Relaxed crystal structures

Rb2TeCl6 (Fm-3m), relaxed in PBE:
{"group": "Fm-3m", "cell": {"a": 10.57}, "sites": [["Rb", "8c", 0.25, 0.25, 0.25], ["Te", "4a", 0, 0, 0], ["Cl", "24e", 0.2429, 0, 0]]}

Rb2TiCl6 (Fm-3m), relaxed in PBE:
{"group": "Fm-3m", "cell": {"a": 10.257}, "sites": [["Rb", "8c", 0.25, 0.25, 0.25], ["Ti", "4a", 0, 0, 0], ["Cl", "24e", 0.2303, 0, 0]]}

Rb2TiBr6 (Fm-3m), relaxed in PBE:
{"group": "Fm-3m", "cell": {"a": 10.799}, "sites": [["Rb", "8c", 0.25, 0.25, 0.25], ["Ti", "4a", 0, 0, 0], ["Br", "24e", 0.2345, 0, 0]]}

Cs2TiBr6 (Fm-3m), relaxed in PBE:
{"group": "Fm-3m", "cell": {"a": 11.079}, "sites": [["Cs", "8c", 0.25, 0.25, 0.25], ["Ti", "4a", 0, 0, 0], ["Br", "24e", 0.2289, 0, 0]]}

La2TeO6 (Fm-3m), relaxed in PBE:
{"group": "Fm-3m", "cell": {"a": 7.886}, "sites": [["La", "8c", 0.25, 0.25, 0.25], ["Te", "4a", 0, 0, 0], ["O", "24e", 0.244, 0, 0]]}

Ba2XeO6 (Fm-3m), relaxed in PBE:
{"group": "Fm-3m", "cell": {"a": 8.413}, "sites": [["Ba", "8c", 0.25, 0.25, 0.25], ["Xe", "4a", 0, 0, 0], ["O", "24e", 0.2228, 0, 0]]}

La2CrO6 (Fm-3m), relaxed in PBE:
{"group": "Fm-3m", "cell": {"a": 7.621}, "sites": [["La", "8c", 0.25, 0.25, 0.25], ["Cr", "4a", 0, 0, 0], ["O", "24e", 0.2387, 0, 0]]}

Tl2TiCl6 (Fm-3m), relaxed in PBE:
{"group": "Fm-3m", "cell": {"a": 10.076}, "sites": [["Tl", "8c", 0.25, 0.25, 0.25], ["Ti", "4a", 0, 0, 0], ["Cl", "24e", 0.2341, 0, 0]]}

In2TiCl6 (Fm-3m), relaxed in PBE:
{"group": "Fm-3m", "cell": {"a": 10.002}, "sites": [["In", "8c", 0.25, 0.25, 0.25], ["Ti", "4a", 0, 0, 0], ["Cl", "24e", 0.2356, 0, 0]]}

K2TiBr6 (Fm-3m), relaxed in PBE:
{"group": "Fm-3m", "cell": {"a": 10.623}, "sites": [["K", "8c", 0.25, 0.25, 0.25], ["Ti", "4a", 0, 0, 0], ["Br", "24e", 0.2379, 0, 0]]}
